Relaxed surfaces of HfAlSi (Cmcm)

Miller indices refer to the conventional cell with roughly a = 3.9 Å, b = 14.5 Å, c = 3.8 Å. A slab's termination, or an adsorbate's site, needn't be the most stable one. Unless it was free, the lattice is the bulk crystal's, which may come from another functional.

A (010) slab with H added as an adsorbate (Al16HHf16Si16), relaxed in r2SCAN with the first 24 atoms held:
49
Lattice="0 7.6815 0 -7.4638 -3.8408 0 0 0 27.3324" pbc="T T F"
Si -6.531 0 6.502
Si -2.799 0 6.502
Si -6.531 3.841 6.502
Si -2.799 3.841 6.502
Hf -4.665 -1.92 6.632
Hf -4.665 1.92 6.632
Hf -0.933 1.92 6.632
Hf -0.933 5.761 6.632
Al -6.531 -1.92 8.881
Al -4.665 0 8.857
Al -0.933 0 8.857
Al -6.531 1.92 8.881
Al -2.799 1.92 8.881
Al -4.665 3.841 8.857
Al -0.933 3.841 8.857
Al -2.799 5.761 8.881
Hf -6.531 0 11.131
Hf -2.799 0 11.131
Hf -6.531 3.841 11.131
Hf -2.799 3.841 11.131
Si -4.665 -1.92 11.51
Si -4.665 1.92 11.51
Si -0.933 1.92 11.51
Si -0.933 5.761 11.51
Si -6.532 -1.92 13.307
Si -6.529 1.922 13.311
Si -2.798 1.921 13.307
Si -2.801 5.763 13.311
Hf -4.664 0 13.702
Hf -0.933 0 13.7
Hf -4.666 3.841 13.702
Hf -0.933 3.845 13.705
Al -4.665 -1.924 15.948
Al -4.665 1.917 15.948
Al -0.933 1.916 15.944
Al -0.933 5.755 15.947
Al -6.522 0 15.963
Al -2.806 -0.002 15.969
Al -6.523 3.839 15.969
Al -2.808 3.841 15.963
Hf -6.55 -1.917 18.215
Si -0.933 -0.047 18.233
Hf -6.511 1.929 18.186
Hf -2.78 1.924 18.215
Si -0.933 3.898 18.179
Hf -2.818 5.77 18.186
Si -4.666 0.004 18.324
Si -4.664 3.844 18.324
H -0.933 1.419 19.193

A (010) slab with H added as an adsorbate (Al16HHf16Si16), relaxed in r2SCAN with the first 24 atoms held:
49
Lattice="0 7.6815 0 -7.4638 -3.8408 0 0 0 27.3324" pbc="T T F"
Si -6.531 0 6.502
Si -2.799 0 6.502
Si -6.531 3.841 6.502
Si -2.799 3.841 6.502
Hf -4.665 -1.92 6.632
Hf -4.665 1.92 6.632
Hf -0.933 1.92 6.632
Hf -0.933 5.761 6.632
Al -6.531 -1.92 8.881
Al -4.665 0 8.857
Al -0.933 0 8.857
Al -6.531 1.92 8.881
Al -2.799 1.92 8.881
Al -4.665 3.841 8.857
Al -0.933 3.841 8.857
Al -2.799 5.761 8.881
Hf -6.531 0 11.131
Hf -2.799 0 11.131
Hf -6.531 3.841 11.131
Hf -2.799 3.841 11.131
Si -4.665 -1.92 11.51
Si -4.665 1.92 11.51
Si -0.933 1.92 11.51
Si -0.933 5.761 11.51
Si -6.532 -1.92 13.305
Si -6.528 1.92 13.311
Si -2.798 1.92 13.305
Si -2.802 5.761 13.311
Hf -4.665 0 13.705
Hf -0.933 -0.003 13.704
Hf -4.665 3.841 13.705
Hf -0.933 3.844 13.704
Al -0.933 1.92 15.945
Al -4.662 -1.92 15.952
Al -6.521 0.001 15.968
Al -2.808 -0.001 15.968
Al -4.668 1.92 15.952
Al -6.521 3.84 15.968
Al -2.808 3.842 15.968
Al -0.933 5.761 15.957
Hf -6.56 -1.92 18.223
Si -0.933 -0.058 18.173
Hf -6.512 1.92 18.191
Hf -2.77 1.92 18.223
Si -0.933 3.899 18.173
Hf -2.818 5.761 18.191
Si -4.665 0 18.318
Si -4.665 3.841 18.318
H -0.933 1.92 19.225

A (010) slab with H added as an adsorbate (Al16HHf16Si16), relaxed in r2SCAN with the first 24 atoms held:
49
Lattice="0 7.6815 0 -7.4638 -3.8408 0 0 0 27.3324" pbc="T T F"
Si -6.531 0 6.502
Si -2.799 0 6.502
Si -6.531 3.841 6.502
Si -2.799 3.841 6.502
Hf -4.665 -1.92 6.632
Hf -4.665 1.92 6.632
Hf -0.933 1.92 6.632
Hf -0.933 5.761 6.632
Al -6.531 -1.92 8.881
Al -4.665 0 8.857
Al -0.933 0 8.857
Al -6.531 1.92 8.881
Al -2.799 1.92 8.881
Al -4.665 3.841 8.857
Al -0.933 3.841 8.857
Al -2.799 5.761 8.881
Hf -6.531 0 11.131
Hf -2.799 0 11.131
Hf -6.531 3.841 11.131
Hf -2.799 3.841 11.131
Si -4.665 -1.92 11.51
Si -4.665 1.92 11.51
Si -0.933 1.92 11.51
Si -0.933 5.761 11.51
Si -6.531 -1.92 13.295
Si -6.531 1.92 13.323
Si -2.803 1.92 13.311
Si -2.795 5.761 13.311
Hf -4.669 -0.003 13.712
Hf -0.929 0.003 13.712
Hf -4.669 3.844 13.712
Hf -0.929 3.838 13.712
Al -4.659 -1.92 15.967
Al -6.531 0.009 16
Al -2.799 0 15.993
Al -4.664 1.92 15.959
Al -0.939 1.92 15.967
Al -6.531 3.831 16
Al -2.799 3.841 15.993
Al -0.934 5.761 15.959
Hf -6.531 1.92 18.202
Hf -2.799 1.92 18.205
Hf -2.799 5.761 18.205
Si -4.66 0.007 18.312
Si -0.938 -0.007 18.312
Si -4.66 3.834 18.312
Si -0.938 3.848 18.312
Hf -6.531 -1.92 18.383
H -6.531 -1.92 20.24
